Relaxed structures from a DFT study of the reaction N-H* + SiH2(NHtBu)2 → N-SiH2(NHtBu)* + tBuNH2 (first ligand exchange) on β-Si3N4(0001) with 6.0 NH2 and 6.0 NH per nm²

They can include metastable forms and reference structures, such as a clean host or a free molecule. Learned potentials proposed many of the starting structures, and made any amorphous part.

A slab (C8H67N71Si46), relaxed in r2SCAN+rVV10 with the first 60 atoms held:
192
Lattice="13.1581 0 0 -6.5791 11.3953 0 0 0 30" pbc="T T F"
H 10.907 0.976 6
H 6.859 1.361 6
H 1.971 1.461 6
H 4.328 4.775 6
H 0.28 5.159 6
H 8.55 5.26 6
H -2.251 8.573 6
H 6.859 8.958 6
H 1.971 9.058 6
H 4.546 1.866 6.36
H -0.657 2.727 6.36
H 9.269 3.005 6.359
H -2.033 5.664 6.36
H 5.922 6.525 6.36
H 2.689 6.803 6.359
H 4.546 9.463 6.36
H -0.657 10.323 6.36
H -3.89 10.602 6.359
N 8.772 0 7.197
Si 10.487 0.212 7.197
Si 7.731 1.379 7.197
Si 1.52 2.207 7.197
N -0.203 2.392 7.197
N 4.609 2.426 7.197
N 8.752 2.779 7.197
N 2.193 3.798 7.197
Si 3.908 4.011 7.197
Si 1.152 5.177 7.197
Si 8.099 6.006 7.197
N -1.97 6.225 7.197
N 6.376 6.191 7.197
N 2.173 6.577 7.197
N -4.386 7.597 7.197
Si -2.672 7.809 7.197
Si 7.731 8.975 7.197
Si 1.52 9.804 7.197
N -0.203 9.989 7.197
N 4.609 10.023 7.197
N -4.406 10.375 7.197
N 4.386 0 8.649
N 10.985 1.02 8.649
N 1.97 1.372 8.649
N 6.783 1.406 8.649
Si 5.059 1.591 8.649
Si -1.152 2.42 8.649
Si 9.251 3.586 8.649
N -2.193 3.799 8.649
N 4.406 4.818 8.649
N 0.203 5.205 8.649
N 8.549 5.171 8.649
Si -1.52 5.389 8.649
Si 5.427 6.218 8.649
Si 2.672 7.384 8.649
N 4.386 7.597 8.649
N -2.173 8.617 8.649
N 1.97 8.969 8.649
N 6.782 9.003 8.649
Si 5.059 9.188 8.649
Si -1.152 10.017 8.649
Si -3.908 11.183 8.649
N 8.772 0 10.132
Si 10.493 0.201 10.103
Si 7.738 1.391 10.102
Si 1.506 2.208 10.101
N -0.219 2.39 10.095
N 4.618 2.412 10.095
N 8.76 2.793 10.095
N 2.193 3.798 10.127
Si 3.914 3.998 10.101
Si 1.159 5.188 10.1
Si 8.085 6.006 10.102
N -1.964 6.212 10.094
N 6.36 6.191 10.095
N 2.18 6.591 10.093
N -4.386 7.597 10.132
Si -2.665 7.798 10.102
Si 7.738 8.988 10.102
Si 1.506 9.805 10.101
N -0.219 9.988 10.095
N 4.617 10.009 10.095
N -4.398 10.389 10.095
N 10.991 1.001 11.559
N 1.954 1.376 11.555
N 6.797 1.42 11.558
Si 5.077 1.589 11.558
Si -1.162 2.407 11.558
Si 9.246 3.602 11.557
N -2.193 3.797 11.649
N 4.411 4.8 11.553
N 0.213 5.216 11.55
N 8.531 5.175 11.558
Si -1.506 5.385 11.554
Si 5.414 6.205 11.555
Si 2.664 7.398 11.555
N -2.168 8.601 11.557
N 1.954 8.974 11.556
N 6.794 9.018 11.557
Si 5.073 9.182 11.556
Si -1.162 10.006 11.557
Si -3.909 11.2 11.556
N 4.388 0.001 11.65
N 4.384 7.595 11.651
N -0.157 2.416 12.941
N 4.568 2.457 12.94
N 8.754 2.727 12.941
N 6.423 6.222 12.935
N -2.022 6.251 12.933
N 2.165 6.523 12.936
N -0.155 10.016 12.939
N 4.559 10.046 12.939
N -4.403 10.325 12.938
Si 10.478 0.227 13.023
Si 7.724 1.364 13.022
Si 1.539 2.209 13.017
Si 3.894 4.026 13.017
Si 1.137 5.156 13.015
Si 8.117 6.01 13.02
Si -2.682 7.825 13.02
Si 7.725 8.963 13.016
Si 1.54 9.808 13.017
N 8.774 0.001 13.188
N 2.192 3.798 13.172
N -4.387 7.6 13.185
H 4.154 1.826 13.626
H 9.508 2.687 13.625
H -0.489 3.107 13.616
H -2.422 5.619 13.626
H 2.932 6.465 13.604
H 6.079 6.895 13.618
H 4.15 9.413 13.624
H -3.65 10.285 13.624
H -0.496 10.693 13.622
N 10.924 1.121 14.434
N 6.725 1.294 14.43
N 2.106 1.386 14.429
N 4.328 4.943 14.408
N 0.135 5.075 14.415
N 8.667 5.183 14.436
N -2.238 8.72 14.431
N 6.725 8.912 14.432
N 2.089 8.958 14.43
H -0.512 5.842 14.542
H 1.698 8.03 14.535
H 6.076 9.68 14.543
H 1.784 0.441 14.578
H 11.904 1.331 14.561
H 6.058 2.04 14.567
H 8.35 4.233 14.573
H 5.3 5.149 14.576
H -1.255 8.918 14.56
H 10.497 0.796 15.29
H 7.22 1.077 15.284
H 2.033 1.939 15.272
H 3.813 4.784 15.263
H 0.639 4.884 15.277
H 8.583 5.724 15.286
H -2.655 8.376 15.286
H 7.25 8.757 15.283
H 1.957 9.49 15.282
H 3.345 7.155 16.045
H 5.731 7.063 16.092
H -0.13 2.857 16.323
H 0.709 7.177 16.505
H -1.276 5.032 16.769
H 5.635 5.514 16.95
N 3.232 6.791 16.985
C 5.662 6.598 17.078
H 4.603 9.118 17.092
C 0.046 2.734 17.394
H 0.954 2.14 17.535
H 2.175 4.26 17.504
N 1.323 4.807 17.461
Si 1.616 6.513 17.477
H 6.563 6.856 17.642
H -0.788 2.172 17.821
C -1.085 4.911 17.837
C 4.413 7.085 17.815
C 4.518 8.597 18.05
C 0.186 4.097 18.072
H -1.941 4.4 18.282
H -1.015 5.901 18.298
H 3.624 8.963 18.56
H 5.392 8.849 18.656
H 1.329 7.114 18.814
H 4.217 5.274 18.989
C 4.296 6.352 19.148
C 0.415 3.91 19.576
H 3.425 6.683 19.715
H 1.33 3.339 19.754
H 5.182 6.541 19.757
H -0.416 3.372 20.039
H 0.517 4.878 20.071

A slab (C8H67N71Si46), relaxed in r2SCAN+rVV10 with the first 60 atoms held:
192
Lattice="13.1581 0 0 -6.5791 11.3953 0 0 0 30" pbc="T T F"
H 10.907 0.976 6
H 6.859 1.361 6
H 1.971 1.461 6
H 4.328 4.775 6
H 0.28 5.159 6
H 8.55 5.26 6
H -2.251 8.573 6
H 6.859 8.958 6
H 1.971 9.058 6
H 4.546 1.866 6.36
H -0.657 2.727 6.36
H 9.269 3.005 6.359
H -2.033 5.664 6.36
H 5.922 6.525 6.36
H 2.689 6.803 6.359
H 4.546 9.463 6.36
H -0.657 10.323 6.36
H -3.89 10.602 6.359
N 8.772 0 7.197
Si 10.487 0.212 7.197
Si 7.731 1.379 7.197
Si 1.52 2.207 7.197
N -0.203 2.392 7.197
N 4.609 2.426 7.197
N 8.752 2.779 7.197
N 2.193 3.798 7.197
Si 3.908 4.011 7.197
Si 1.152 5.177 7.197
Si 8.099 6.006 7.197
N -1.97 6.225 7.197
N 6.376 6.191 7.197
N 2.173 6.577 7.197
N -4.386 7.597 7.197
Si -2.672 7.809 7.197
Si 7.731 8.975 7.197
Si 1.52 9.804 7.197
N -0.203 9.989 7.197
N 4.609 10.023 7.197
N -4.406 10.375 7.197
N 4.386 0 8.649
N 10.985 1.02 8.649
N 1.97 1.372 8.649
N 6.783 1.406 8.649
Si 5.059 1.591 8.649
Si -1.152 2.42 8.649
Si 9.251 3.586 8.649
N -2.193 3.799 8.649
N 4.406 4.818 8.649
N 0.203 5.205 8.649
N 8.549 5.171 8.649
Si -1.52 5.389 8.649
Si 5.427 6.218 8.649
Si 2.672 7.384 8.649
N 4.386 7.597 8.649
N -2.173 8.617 8.649
N 1.97 8.969 8.649
N 6.782 9.003 8.649
Si 5.059 9.188 8.649
Si -1.152 10.017 8.649
Si -3.908 11.183 8.649
N 8.77 -0.001 10.129
Si 10.489 0.198 10.099
Si 7.738 1.39 10.102
Si 1.51 2.21 10.102
N -0.218 2.391 10.096
N 4.617 2.413 10.093
N 8.76 2.792 10.095
N 2.194 3.8 10.129
Si 3.916 3.999 10.104
Si 1.16 5.189 10.103
Si 8.084 6.007 10.102
N -1.96 6.21 10.097
N 6.359 6.189 10.096
N 2.18 6.592 10.093
N -4.386 7.597 10.13
Si -2.664 7.796 10.102
Si 7.738 8.988 10.102
Si 1.504 9.804 10.102
N -0.22 9.989 10.093
N 4.618 10.011 10.095
N -4.399 10.389 10.094
Si -1.168 2.404 11.548
N 4.384 0 11.644
N 10.978 1.004 11.553
N 1.955 1.379 11.555
N 6.796 1.421 11.556
Si 5.075 1.586 11.553
Si 9.245 3.603 11.555
N 4.411 4.796 11.561
N 0.221 5.215 11.561
N 8.533 5.176 11.557
Si -1.498 5.384 11.559
Si 5.413 6.203 11.56
Si 2.669 7.406 11.55
N 4.388 7.599 11.648
N -2.166 8.598 11.557
N 1.95 8.978 11.556
N 6.797 9.02 11.558
Si 5.078 9.185 11.557
Si -1.165 10.007 11.554
Si -3.913 11.2 11.555
N -2.192 3.797 11.655
N -0.153 2.388 12.925
N 4.565 2.45 12.933
N 8.751 2.727 12.938
N -2.021 6.247 12.942
N 6.422 6.219 12.939
N 2.187 6.518 12.924
N -0.161 10.027 12.933
N 4.563 10.051 12.942
N -4.405 10.325 12.939
Si 10.47 0.226 13.015
Si 7.717 1.366 13.024
Si 1.544 2.201 13.025
Si 3.901 4.02 13.033
Si 1.163 5.16 13.025
Si 8.115 6.01 13.018
Si -2.68 7.825 13.02
Si 7.727 8.961 13.021
Si 1.531 9.808 13.025
N 8.768 0.005 13.194
N 2.191 3.788 13.181
N -4.383 7.598 13.185
H 4.181 1.815 13.631
H 9.497 2.707 13.63
H -2.462 5.619 13.614
H 2.944 6.484 13.607
H 6.078 6.889 13.625
H 4.127 9.414 13.611
H -3.651 10.287 13.623
H -0.509 10.693 13.621
H -0.628 2.809 13.712
N 10.933 1.12 14.436
N 6.72 1.309 14.433
N 2.078 1.383 14.442
N 4.336 4.892 14.438
N 8.675 5.175 14.43
N -2.233 8.722 14.429
N 2.079 8.944 14.4
N 6.727 8.888 14.426
N 0.295 5.311 14.517
H -0.468 5.98 14.456
H 1.795 7.976 14.471
H 1.793 0.431 14.615
H 6.07 2.067 14.584
H 8.332 4.234 14.564
H 5.29 5.162 14.614
H -1.251 8.92 14.564
H 6.045 9.618 14.562
H 11.919 1.105 14.665
H -0.068 4.463 14.93
H 10.395 0.849 15.249
H 7.201 1.056 15.285
H 2.155 1.933 15.285
H 3.778 4.815 15.277
H 8.586 5.716 15.28
H -2.662 8.395 15.283
H 7.204 8.654 15.286
H 2.07 9.38 15.312
H 4.15 7.448 15.862
H 1.843 5.913 16.101
H 4.436 10.072 16.137
H 2.197 11.173 16.506
H 1.147 3.625 16.617
N 2.361 5.965 16.98
H -0.297 5.668 17.209
Si 3.459 7.265 17.158
C 4.608 10.138 17.213
H 5.08 11.098 17.433
H 2.654 3.343 17.499
H 5.31 9.35 17.497
C 1.634 3.723 17.589
N 2.652 8.743 17.584
C 2.365 11.165 17.587
H 9.372 0.732 17.88
C 1.659 5.195 18.018
H 1.743 8.626 18.012
C 3.289 10.007 17.974
H 1.393 11.065 18.078
C 0.221 5.707 18.169
H 4.493 6.905 18.172
H 1.092 3.108 18.311
H 0.22 6.744 18.512
H -0.339 5.108 18.892
H 3.408 4.943 19.279
C 2.385 5.315 19.353
C 3.554 10.043 19.483
H 2.423 6.354 19.693
H 4.205 9.215 19.771
H 4.03 10.98 19.784
H 2.616 9.946 20.036
H 1.859 4.734 20.112

A slab (C8H67N71Si46), relaxed in r2SCAN+rVV10 with the first 60 atoms held:
192
Lattice="13.1581 0 0 -6.5791 11.3953 0 0 0 30" pbc="T T F"
H 10.907 0.976 6
H 6.859 1.361 6
H 1.971 1.461 6
H 4.328 4.775 6
H 0.28 5.159 6
H 8.55 5.26 6
H -2.251 8.573 6
H 6.859 8.958 6
H 1.971 9.058 6
H 4.546 1.866 6.36
H -0.657 2.727 6.36
H 9.269 3.005 6.359
H -2.033 5.664 6.36
H 5.922 6.525 6.36
H 2.689 6.803 6.359
H 4.546 9.463 6.36
H -0.657 10.323 6.36
H -3.89 10.602 6.359
N 8.772 0 7.197
Si 10.487 0.212 7.197
Si 7.731 1.379 7.197
Si 1.52 2.207 7.197
N -0.203 2.392 7.197
N 4.609 2.426 7.197
N 8.752 2.779 7.197
N 2.193 3.798 7.197
Si 3.908 4.011 7.197
Si 1.152 5.177 7.197
Si 8.099 6.006 7.197
N -1.97 6.225 7.197
N 6.376 6.191 7.197
N 2.173 6.577 7.197
N -4.386 7.597 7.197
Si -2.672 7.809 7.197
Si 7.731 8.975 7.197
Si 1.52 9.804 7.197
N -0.203 9.989 7.197
N 4.609 10.023 7.197
N -4.406 10.375 7.197
N 4.386 0 8.649
N 10.985 1.02 8.649
N 1.97 1.372 8.649
N 6.783 1.406 8.649
Si 5.059 1.591 8.649
Si -1.152 2.42 8.649
Si 9.251 3.586 8.649
N -2.193 3.799 8.649
N 4.406 4.818 8.649
N 0.203 5.205 8.649
N 8.549 5.171 8.649
Si -1.52 5.389 8.649
Si 5.427 6.218 8.649
Si 2.672 7.384 8.649
N 4.386 7.597 8.649
N -2.173 8.617 8.649
N 1.97 8.969 8.649
N 6.782 9.003 8.649
Si 5.059 9.188 8.649
Si -1.152 10.017 8.649
Si -3.908 11.183 8.649
N 8.772 0 10.133
Si 10.493 0.2 10.102
Si 7.737 1.39 10.102
Si 1.506 2.208 10.102
N -0.219 2.391 10.095
N 4.617 2.412 10.095
N 8.759 2.792 10.094
N 2.193 3.798 10.132
Si 3.915 3.999 10.102
Si 1.159 5.188 10.102
Si 8.086 6.007 10.102
N -1.962 6.212 10.095
N 6.361 6.191 10.093
N 2.18 6.59 10.093
N -4.386 7.597 10.132
Si -2.665 7.798 10.103
Si 7.739 8.988 10.101
Si 1.506 9.805 10.101
N -0.219 9.989 10.095
N 4.617 10.01 10.094
N -4.397 10.389 10.095
N 10.99 1.002 11.557
N 1.952 1.377 11.558
N 6.794 1.42 11.557
Si 5.073 1.59 11.559
Si -1.163 2.408 11.557
Si 9.246 3.6 11.556
N -2.194 3.798 11.649
N 4.413 4.8 11.554
N 0.214 5.217 11.556
N 8.534 5.174 11.555
Si -1.505 5.385 11.557
Si 5.417 6.206 11.555
Si 2.668 7.398 11.554
N 4.387 7.597 11.649
N -2.167 8.6 11.557
N 1.954 8.972 11.554
N 6.796 9.02 11.555
Si 5.076 9.184 11.555
Si -1.163 10.007 11.557
Si -3.912 11.199 11.557
N 4.386 0.002 11.651
N -0.158 2.42 12.939
N 4.561 2.456 12.943
N 8.754 2.721 12.938
N 6.43 6.23 12.931
N -2.017 6.251 12.939
N 2.176 6.52 12.934
N -0.156 10.018 12.938
N 4.558 10.05 12.936
N -4.403 10.322 12.938
Si 10.475 0.228 13.021
Si 7.722 1.36 13.02
Si 1.537 2.209 13.022
Si 3.895 4.032 13.022
Si 1.143 5.16 13.018
Si 8.122 6.008 13.018
Si -2.68 7.825 13.021
Si 7.725 8.96 13.018
Si 1.538 9.803 13.015
N 2.192 3.798 13.185
N -4.384 7.599 13.186
N 2.192 11.393 13.189
H 4.136 1.823 13.621
H 9.512 2.677 13.618
H -0.497 3.099 13.621
H -2.434 5.62 13.623
H 2.945 6.455 13.603
H 6.094 6.913 13.609
H 4.14 9.417 13.616
H -3.647 10.277 13.621
H -0.494 10.698 13.619
N 10.917 1.13 14.426
N 6.718 1.287 14.426
N 2.093 1.374 14.43
N 4.348 4.966 14.393
N 0.146 5.093 14.43
N 8.683 5.17 14.423
N -2.24 8.727 14.429
N 6.711 8.901 14.416
N 2.092 8.953 14.421
H 6.042 2.028 14.549
H 8.368 4.216 14.532
H 5.324 5.207 14.486
H 1.777 7.994 14.502
H 6.061 9.663 14.544
H 1.785 0.42 14.556
H 11.893 1.345 14.569
H -0.522 5.839 14.565
H -1.26 8.931 14.564
H 10.461 0.852 15.283
H 7.219 1.099 15.284
H 2.024 1.903 15.288
H 3.939 4.761 15.294
H 0.652 4.889 15.281
H 8.556 5.691 15.281
H -2.674 8.403 15.282
H 7.172 8.652 15.28
H 1.921 9.459 15.279
H 6.394 6.301 16.142
H 4.327 8.167 16.162
H 6.335 3.683 16.297
H 3.969 2.843 16.373
H 3.515 10.322 16.494
H 5.985 10.304 16.942
N 4.579 7.951 17.12
Si 5.56 6.563 17.343
C 6.372 3.569 17.382
C 3.999 2.811 17.464
C 3.34 10.001 17.525
H 6.692 2.551 17.612
N 4.557 5.186 17.624
H 2.401 9.444 17.563
H 4.273 1.797 17.766
H 2.995 3.018 17.847
H 7.129 4.251 17.779
C 5.001 3.835 18.004
H 3.655 5.416 18.023
C 4.498 9.127 18.002
C 5.793 9.95 17.958
H 3.244 10.891 18.15
H 6.643 9.343 18.276
H 6.512 6.826 18.465
H 5.732 10.822 18.615
C 4.225 8.667 19.434
C 5.092 3.711 19.529
H 3.295 8.097 19.477
H 5.425 2.714 19.827
H 5.034 8.037 19.807
H 5.796 4.444 19.928
H 4.116 3.892 19.985
H 4.138 9.526 20.102

A slab (C8H67N71Si46), relaxed in r2SCAN+rVV10 with the first 60 atoms held:
192
Lattice="13.1581 0 0 -6.5791 11.3953 0 0 0 30" pbc="T T F"
H 10.907 0.976 6
H 6.859 1.361 6
H 1.971 1.461 6
H 4.328 4.775 6
H 0.28 5.159 6
H 8.55 5.26 6
H -2.251 8.573 6
H 6.859 8.958 6
H 1.971 9.058 6
H 4.546 1.866 6.36
H -0.657 2.727 6.36
H 9.268 3.005 6.359
H -2.033 5.664 6.36
H 5.922 6.525 6.36
H 2.69 6.803 6.359
H 4.546 9.463 6.36
H -0.657 10.323 6.36
H -3.89 10.602 6.359
N 8.772 0 7.197
Si 10.487 0.212 7.197
Si 7.731 1.378 7.197
Si 1.52 2.207 7.197
N -0.203 2.392 7.197
N 4.609 2.426 7.197
N 8.752 2.779 7.197
N 2.193 3.798 7.197
Si 3.908 4.011 7.197
Si 1.152 5.177 7.197
Si 8.099 6.006 7.197
N -1.97 6.225 7.197
N 6.376 6.19 7.197
N 2.173 6.577 7.197
N -4.386 7.597 7.197
Si -2.672 7.809 7.197
Si 7.731 8.975 7.197
Si 1.52 9.804 7.197
N -0.203 9.989 7.197
N 4.609 10.023 7.197
N -4.406 10.375 7.197
N 4.386 0 8.649
N 10.985 1.02 8.649
N 1.97 1.372 8.649
N 6.782 1.406 8.649
Si 5.059 1.591 8.649
Si -1.152 2.42 8.649
Si 9.251 3.586 8.649
N -2.193 3.798 8.649
N 4.406 4.818 8.649
N 0.203 5.205 8.649
N 8.549 5.171 8.649
Si -1.52 5.39 8.649
Si 5.427 6.218 8.649
Si 2.672 7.384 8.649
N 4.386 7.597 8.649
N -2.173 8.617 8.649
N 1.97 8.969 8.649
N 6.782 9.003 8.649
Si 5.059 9.188 8.649
Si -1.152 10.017 8.649
Si -3.908 11.183 8.649
N 8.773 0 10.129
Si 10.493 0.2 10.101
Si 7.739 1.39 10.101
Si 1.506 2.208 10.102
N -0.219 2.392 10.095
N 4.616 2.413 10.095
N 8.759 2.793 10.095
N 2.193 3.798 10.132
Si 3.914 3.999 10.103
Si 1.159 5.189 10.102
Si 8.084 6.006 10.102
N -1.962 6.212 10.095
N 6.359 6.191 10.096
N 2.181 6.589 10.095
N -4.387 7.597 10.132
Si -2.666 7.797 10.1
Si 7.737 8.988 10.103
Si 1.507 9.805 10.102
N -0.218 9.988 10.094
N 4.618 10.009 10.096
N -4.399 10.389 10.096
N 10.991 1.002 11.554
N 1.953 1.376 11.556
N 6.795 1.419 11.553
Si 5.077 1.587 11.557
Si -1.165 2.408 11.556
Si 9.243 3.602 11.558
N 10.963 3.798 11.649
N 4.411 4.801 11.558
N 0.215 5.218 11.557
N 8.53 5.176 11.558
Si -1.505 5.384 11.555
Si 5.415 6.207 11.557
Si 2.667 7.4 11.556
N -2.171 8.602 11.554
N 1.954 8.972 11.555
N 6.795 9.019 11.56
Si 5.074 9.185 11.56
Si -1.162 10.005 11.555
Si -3.91 11.199 11.556
N 4.387 0 11.651
N 4.386 7.598 11.65
N -0.157 2.423 12.936
N 4.565 2.454 12.938
N 8.745 2.728 12.94
N -2.02 6.25 12.936
N 6.42 6.218 12.94
N 2.175 6.522 12.937
N -0.157 10.011 12.936
N 4.562 10.051 12.943
N -4.401 10.319 12.939
Si 10.474 0.229 13.018
Si 7.723 1.359 13.016
Si 1.537 2.212 13.016
Si 3.898 4.026 13.022
Si 1.144 5.162 13.02
Si 8.114 6.007 13.021
Si -2.687 7.821 13.01
Si 7.722 8.961 13.023
Si 1.54 9.802 13.021
N 8.771 -0.001 13.173
N 2.194 3.799 13.185
N 8.769 7.597 13.185
H 4.162 1.82 13.626
H 9.501 2.68 13.622
H -0.498 3.099 13.619
H -2.435 5.617 13.619
H 2.925 6.487 13.626
H 6.077 6.891 13.625
H 4.137 9.421 13.625
H -3.65 10.286 13.627
H -0.499 10.686 13.619
N 10.907 1.144 14.418
N 6.724 1.272 14.42
N 2.085 1.368 14.427
N 4.337 4.923 14.434
N 0.143 5.092 14.428
N 8.676 5.178 14.431
N -2.212 8.706 14.429
N 6.727 8.897 14.435
N 2.089 8.98 14.436
H 1.736 0.426 14.538
H 1.763 8.028 14.542
H -1.207 8.815 14.509
H 11.886 1.347 14.558
H 6.082 2.023 14.618
H 8.366 4.227 14.567
H 5.318 5.123 14.571
H -0.516 5.845 14.566
H 6.054 9.64 14.566
H 10.47 0.822 15.269
H 7.168 0.915 15.254
H 1.975 1.897 15.283
H 3.905 4.593 15.286
H 0.645 4.885 15.281
H 8.613 5.715 15.284
H -2.576 8.281 15.275
H 7.226 8.692 15.29
H 1.919 9.506 15.29
H 4.385 1.358 16.139
H -1.767 10.251 16.114
H 3.865 10.268 16.433
H -0.083 8.238 16.578
H -3.984 11.014 16.628
H 2.858 8.06 16.993
N -1.454 10.337 17.076
C 4.656 1.351 17.197
H 5.717 1.6 17.283
H 1.248 11.253 17.44
H 10.219 0.276 17.504
Si -0.128 9.372 17.538
N 1.37 10.248 17.463
C 3.784 10.586 17.475
H 4.08 2.128 17.708
C -3.698 11.057 17.681
C -2.203 11.367 17.805
C 2.811 8.364 18.041
H 4.727 10.364 17.98
H -3.922 10.091 18.137
H 2.275 0.429 18.169
C 2.617 9.876 18.158
H 2 7.821 18.532
H 3.744 8.07 18.525
H -0.319 8.795 18.899
C -1.795 11.362 19.275
H 5.857 0.148 19.389
C 2.555 10.284 19.635
H -2.033 10.408 19.746
H 2.417 11.365 19.724
H 4.254 0.756 19.81
H 1.719 9.791 20.134
H 3.475 10.017 20.159

A slab (H45N69Si45), relaxed in r2SCAN+rVV10 with the first 60 atoms held:
159
Lattice="13.1581 0 0 -6.5791 11.3953 0 0 0 30" pbc="T T F"
H 10.907 0.976 6
H 6.859 1.361 6
H 1.971 1.461 6
H 4.328 4.775 6
H 0.28 5.159 6
H 8.55 5.26 6
H -2.251 8.573 6
H 6.859 8.958 6
H 1.971 9.058 6
H 4.546 1.866 6.36
H -0.657 2.727 6.36
H 9.268 3.005 6.359
H -2.033 5.664 6.36
H 5.922 6.525 6.36
H 2.69 6.803 6.359
H 4.546 9.463 6.36
H -0.657 10.323 6.36
H -3.89 10.602 6.359
N 8.772 0 7.197
Si 10.487 0.212 7.197
Si 7.731 1.378 7.197
Si 1.52 2.207 7.197
N -0.203 2.392 7.197
N 4.609 2.426 7.197
N 8.752 2.779 7.197
N 2.193 3.798 7.197
Si 3.908 4.011 7.197
Si 1.152 5.177 7.197
Si 8.099 6.006 7.197
N -1.97 6.225 7.197
N 6.376 6.19 7.197
N 2.173 6.577 7.197
N -4.386 7.597 7.197
Si -2.672 7.809 7.197
Si 7.731 8.975 7.197
Si 1.52 9.804 7.197
N -0.203 9.989 7.197
N 4.609 10.023 7.197
N -4.406 10.375 7.197
N 4.386 0 8.649
N 10.985 1.02 8.649
N 1.97 1.372 8.649
N 6.782 1.406 8.649
Si 5.059 1.591 8.649
Si -1.152 2.42 8.649
Si 9.251 3.586 8.649
N -2.193 3.798 8.649
N 4.406 4.818 8.649
N 0.203 5.205 8.649
N 8.549 5.171 8.649
Si -1.52 5.39 8.649
Si 5.427 6.218 8.649
Si 2.672 7.384 8.649
N 4.386 7.597 8.649
N -2.173 8.617 8.649
N 1.97 8.969 8.649
N 6.782 9.003 8.649
Si 5.059 9.188 8.649
Si -1.152 10.017 8.649
Si -3.908 11.183 8.649
N 8.772 0 10.132
Si 10.493 0.201 10.102
Si 7.738 1.391 10.102
Si 1.506 2.208 10.102
N -0.219 2.392 10.095
N 4.617 2.413 10.095
N 8.759 2.792 10.095
N 2.193 3.798 10.131
Si 3.914 3.999 10.102
Si 1.159 5.189 10.102
Si 8.085 6.006 10.102
N -1.962 6.212 10.095
N 6.36 6.19 10.095
N 2.181 6.591 10.095
N -4.386 7.597 10.132
Si -2.665 7.797 10.102
Si 7.738 8.987 10.102
Si 1.506 9.805 10.102
N -0.219 9.989 10.095
N 4.617 10.01 10.095
N -4.399 10.389 10.095
N 4.386 0 11.649
N 10.99 1.003 11.556
N 1.952 1.376 11.556
N 6.795 1.42 11.557
Si 5.075 1.587 11.557
Si -1.163 2.408 11.556
Si 9.246 3.602 11.556
N -2.193 3.798 11.649
N 4.411 4.801 11.557
N 0.216 5.218 11.556
N 8.531 5.175 11.556
Si -1.504 5.385 11.556
Si 5.416 6.207 11.556
Si 2.667 7.4 11.557
N 4.386 7.597 11.649
N -2.168 8.6 11.557
N 1.952 8.974 11.556
N 6.795 9.016 11.556
Si 5.075 9.184 11.556
Si -1.163 10.005 11.556
Si -3.912 11.199 11.556
N -0.157 2.42 12.938
N 4.561 2.452 12.938
N 8.753 2.725 12.938
N 6.422 6.218 12.938
N -2.017 6.251 12.938
N 2.173 6.524 12.938
N -0.157 10.016 12.938
N 4.563 10.05 12.938
N -4.405 10.321 12.938
Si 10.476 0.227 13.019
Si 7.723 1.363 13.019
Si 1.537 2.209 13.019
Si 3.897 4.026 13.019
Si 1.144 5.161 13.019
Si 8.116 6.007 13.019
Si -2.682 7.824 13.019
Si 7.723 8.959 13.019
Si 1.537 9.806 13.019
N 8.772 0 13.184
N 2.193 3.799 13.184
N -4.386 7.597 13.184
H 4.144 1.819 13.619
H 9.51 2.681 13.62
H -0.497 3.097 13.62
H -2.434 5.617 13.62
H 2.928 6.482 13.622
H 6.081 6.895 13.621
H 4.147 9.416 13.621
H -3.648 10.277 13.62
H -0.497 10.694 13.62
N 10.916 1.129 14.427
N 6.721 1.293 14.426
N 2.099 1.377 14.427
N 4.338 4.927 14.428
N 0.143 5.091 14.427
N 8.677 5.176 14.427
N -2.242 8.725 14.427
N 6.722 8.89 14.428
N 2.098 8.975 14.428
H 1.787 0.425 14.559
H 11.895 1.333 14.564
H 6.051 2.038 14.557
H 8.363 4.225 14.562
H 5.318 5.13 14.561
H -0.524 5.838 14.561
H 1.783 8.027 14.569
H -1.262 8.93 14.56
H 6.057 9.638 14.562
H 10.48 0.811 15.281
H 7.213 1.08 15.283
H 2.032 1.911 15.282
H 3.907 4.601 15.282
H 0.639 4.879 15.281
H 8.614 5.712 15.281
H -2.671 8.4 15.282
H 7.22 8.679 15.281
H 2.046 9.515 15.28
